Relaxed structures: P42/mnm TaO2(100) on R-3c AlF3(0001)

3 cells of TaO2(100) on 2 of AlF3(0001), with [010] along [11-20]; the film is strained by −3.0% and −3.1% in the plane and +3.5% along its normal. The learned potential PET-MAD placed the film on the substrate, for up to three pairs of terminations. DFT then relaxed up to 6 Å on each side of the interface, with the rest of the substrate held and the rest of the film rigid, and the same atoms of each slab alone.

The interface (18 Al, 54 F, 30 O and 15 Ta atoms), relaxed in r2SCAN+rVV10:
117
Lattice="-2.3976 4.1527 0 -7.1927 -4.1527 0 0 0 46.08" pbc="T T F"
F -7.158 1.402 7.114
F -2.073 2.295 7.323
F -3.46 0.077 7.712
Al -2.571 1.254 8.499
Al -4.777 -2.737 8.724
F -6.3 -2.504 9.527
F -6.731 -0.065 9.515
F -1.841 0.026 9.64
F -3.912 1.683 9.61
F -3.857 -1.637 9.673
F -1.513 2.45 9.699
Al -7.271 -1.414 10.653
Al -2.357 -1.341 10.678
F -7.67 -2.777 11.731
F -5.776 -1.108 11.664
F -3.347 -0.256 11.717
F -8.133 -0.234 11.699
F -5.297 1.395 11.694
F -3.332 3.034 11.731
Al -4.805 0.003 12.742
Al -9.582 -0.001 12.765
F -6.236 -3.041 13.796
F -4.311 -1.384 13.796
F -6.236 0.273 13.796
F -1.441 0.272 13.796
F -3.839 1.112 13.796
F -1.913 2.768 13.796
Al -4.795 -2.768 14.836
Al -2.398 1.384 14.836
F -5.752 -1.657 15.876
F -7.677 0 15.876
F -2.882 0 15.876
F -5.752 1.657 15.876
F -0.957 1.657 15.876
F -3.354 2.496 15.876
Al -7.193 -1.384 16.916
Al -2.398 -1.384 16.916
F -6.708 -2.768 17.956
F -8.634 -1.112 17.956
F -3.839 -1.112 17.956
F -6.236 -0.272 17.956
F -1.441 -0.272 17.956
F -4.311 1.384 17.956
Al -4.795 0 18.995
Al 0 0 18.995
F -5.28 -1.384 20.035
F -8.149 0.272 20.035
F -3.354 0.272 20.035
F -5.752 1.112 20.035
F -0.956 1.112 20.035
F -2.882 2.768 20.035
Al -7.191 1.384 21.073
Al -2.4 1.385 21.082
F -6.239 -2.505 22.116
F -3.85 -1.654 22.13
F -8.63 -1.638 22.103
F -6.668 0.002 22.104
F -1.927 -0.002 22.132
F -3.852 1.646 22.121
Al -7.176 -1.365 23.143
Al -4.809 2.752 23.174
F -8.124 -0.199 24.149
F -7.749 -2.752 24.152
F -5.728 -1.137 24.201
F -3.343 -0.263 24.23
F -5.295 1.357 24.228
F -3.305 2.994 24.154
Al -7.197 -4.12 25.139
Al -4.791 -0.028 25.309
F -6.376 -2.883 26.222
F -4.076 -1.37 26.329
F -1.475 0.04 26.251
O -6.278 -0.001 26.479
O -4.038 1.259 26.495
O -1.74 2.989 26.459
Ta -3.334 2.737 27.642
Ta -7.891 0.074 27.667
Ta -5.663 1.492 27.713
O -7.318 -3.926 28.615
O -5.069 -2.437 28.688
O -2.581 -0.965 28.655
O -7.356 -1.127 29.079
O -2.546 1.698 29.055
O -5.024 0.379 29.18
Ta -5.617 -1.29 30.23
Ta -3.24 0.102 30.217
Ta -0.836 1.39 30.16
O -6.267 -2.982 31.178
O -3.868 -1.591 31.2
O -1.469 -0.235 31.192
O -8.665 -1.599 31.689
O -6.28 -0.212 31.732
O -3.875 1.177 31.742
Ta -8.03 0.066 32.752
Ta -5.632 1.45 32.752
Ta -3.235 2.835 32.752
O -5.016 -2.391 33.766
O -2.618 -1.007 33.766
O -0.221 0.377 33.766
O -7.427 -0.98 34.349
O -5.029 0.405 34.349
O -2.631 1.789 34.349
Ta -5.626 -1.33 35.289
Ta -3.229 0.055 35.289
Ta -0.831 1.439 35.289
O -6.206 -3.097 36.263
O -3.809 -1.713 36.263
O -1.411 -0.329 36.263
O -6.123 -0.471 37.078
O -3.726 0.913 37.078
O -1.328 2.297 37.078
Ta -7.991 0 37.711
Ta -5.593 1.384 37.711
Ta -3.196 2.769 37.711
O -7.033 1.108 38.978
O -4.636 2.492 38.978
O -2.238 3.876 38.978

The strained slab of P42/mnm TaO2(100) alone (30 O and 15 Ta atoms), relaxed in r2SCAN+rVV10:
45
Lattice="-2.3976 4.1527 0 -7.1927 -4.1527 0 0 0 25.6" pbc="T T F"
O -6.579 0.461 6.529
O -4.339 1.812 6.512
O -1.683 2.902 6.806
Ta -7.969 0.151 7.746
Ta -3.36 2.828 7.748
Ta -5.601 1.398 8.023
O -0.31 0.533 8.376
O -5.095 -2.207 8.583
O -2.749 -0.843 8.588
O -7.433 -0.902 9.25
O -2.7 1.833 9.251
O -4.978 0.309 9.427
Ta -0.848 1.463 10.207
Ta -5.763 -1.42 10.317
Ta -3.086 0.13 10.318
O -6.251 -3.087 11.23
O -3.887 -1.578 11.171
O -1.398 -0.283 11.232
O -6.249 -0.24 11.821
O -3.866 1.137 11.822
O -1.452 2.51 11.846
Ta -8.022 0.047 12.827
Ta -5.624 1.431 12.827
Ta -3.227 2.816 12.827
O -5.008 -2.41 13.84
O -2.61 -1.026 13.84
O -0.213 0.358 13.84
O -7.418 -0.999 14.424
O -5.021 0.386 14.424
O -2.623 1.77 14.424
Ta -5.618 -1.349 15.364
Ta -3.22 0.036 15.364
Ta -0.823 1.42 15.364
O -6.198 -3.116 16.338
O -3.801 -1.732 16.338
O -1.403 -0.348 16.338
O -6.115 -0.49 17.152
O -3.717 0.894 17.152
O -1.32 2.278 17.152
Ta -7.982 -0.019 17.786
Ta -5.585 1.366 17.786
Ta -3.187 2.75 17.786
O -7.025 1.089 19.052
O -4.627 2.473 19.052
O -2.23 3.857 19.052

The interface (18 Al, 54 F, 30 O and 15 Ta atoms), relaxed in r2SCAN+rVV10:
117
Lattice="-2.3976 4.1527 0 -7.1927 -4.1527 0 0 0 48" pbc="T T F"
F -2.371 1.571 7.361
Al -2.343 1.439 8.986
F -6.399 -2.195 9.638
F -3.754 -1.42 9.708
F -1.697 0.048 9.745
F -8.692 -1.428 9.787
F -3.857 1.643 9.754
Al -2.476 -1.363 10.784
Al -7.207 -1.459 10.888
F -5.763 -1.04 11.821
F -8.123 -0.228 11.818
F -3.36 3.021 11.833
F -7.749 -2.789 11.895
F -3.304 -0.188 11.899
F -5.307 1.412 11.858
Al -4.786 0.036 12.89
Al -2.408 4.12 12.899
F -6.241 -3.057 13.927
F -4.329 -1.379 13.924
F -6.237 0.275 13.942
F -1.882 2.746 13.917
F -1.441 0.239 13.962
F -3.849 1.143 13.959
Al -4.795 -2.768 14.986
Al -2.398 1.384 14.986
F -5.752 -1.657 16.026
F -7.677 0 16.026
F -2.882 0 16.026
F -5.752 1.657 16.026
F -0.957 1.657 16.026
F -3.354 2.496 16.026
Al -7.193 -1.384 17.066
Al -2.398 -1.384 17.066
F -6.708 -2.768 18.106
F -8.634 -1.112 18.106
F -3.839 -1.112 18.106
F -6.236 -0.272 18.106
F -1.441 -0.272 18.106
F -4.311 1.384 18.106
Al -4.795 0 19.146
Al 0 0 19.146
F -5.28 -1.384 20.186
F -8.149 0.272 20.186
F -3.354 0.272 20.186
F -5.752 1.112 20.186
F -0.956 1.112 20.186
F -2.882 2.768 20.186
Al -4.795 -2.768 21.226
Al -2.398 1.384 21.226
F -3.823 -1.644 22.24
F -1.858 -0.036 22.197
F -3.839 1.61 22.246
F -6.252 -2.45 22.28
F -6.761 -0.004 22.275
F -1.476 2.492 22.316
Al -4.748 2.749 23.264
Al -7.244 -1.362 23.356
F -3.269 -0.2 24.209
F -5.295 1.367 24.314
F -3.33 3.047 24.301
F -5.803 -1.057 24.36
F -7.63 -2.731 24.463
F -8.148 -0.222 24.47
Al -4.655 -0.066 25.237
Al -0.042 0.008 25.511
F -4.335 -1.315 26.312
F -1.677 0.196 26.29
F -4.112 1.175 26.364
F -2 2.649 26.361
F -6.468 -3.237 26.915
Al -2.641 1.313 27.356
F -3.486 2.572 28.347
O -5.919 -0.901 28.436
O -3.211 -0.028 28.478
O -1.285 1.372 28.544
Ta -6.709 -2.504 29.085
Ta -4.389 -1.013 29.564
Ta -1.616 -0.251 29.822
O -7.295 1.302 29.975
O -9.329 -0.029 30.18
O -5.14 2.424 30.403
O -7.227 -1.537 30.718
O -2.433 1.002 31.001
O -4.923 -0.046 31.055
Ta -1.861 2.903 31.827
Ta -6.808 0.145 31.877
Ta -4.146 1.672 31.959
O -8.488 0.504 32.816
O -6.027 1.81 32.814
O -3.598 3.26 32.994
O -6.066 -0.893 33.365
O -1.239 1.872 33.412
O -3.656 0.497 33.466
Ta -6.688 -2.557 34.448
Ta -4.291 -1.173 34.448
Ta -1.893 0.211 34.448
O -7.309 1.282 35.462
O -4.912 2.666 35.462
O -2.514 4.05 35.462
O -7.292 -1.512 36.045
O -4.895 -0.128 36.045
O -2.497 1.257 36.045
Ta -6.695 0.222 36.986
Ta -4.298 1.607 36.986
Ta -1.9 2.991 36.986
O -8.516 0.604 37.959
O -6.118 1.988 37.959
O -3.721 3.372 37.959
O -6.2 -0.637 38.774
O -3.803 0.747 38.774
O -1.405 2.131 38.774
Ta -6.726 -2.49 39.407
Ta -4.328 -1.106 39.407
Ta -1.93 0.278 39.407
O -5.288 -2.215 40.674
O -2.89 -0.831 40.674
O -0.492 0.554 40.674
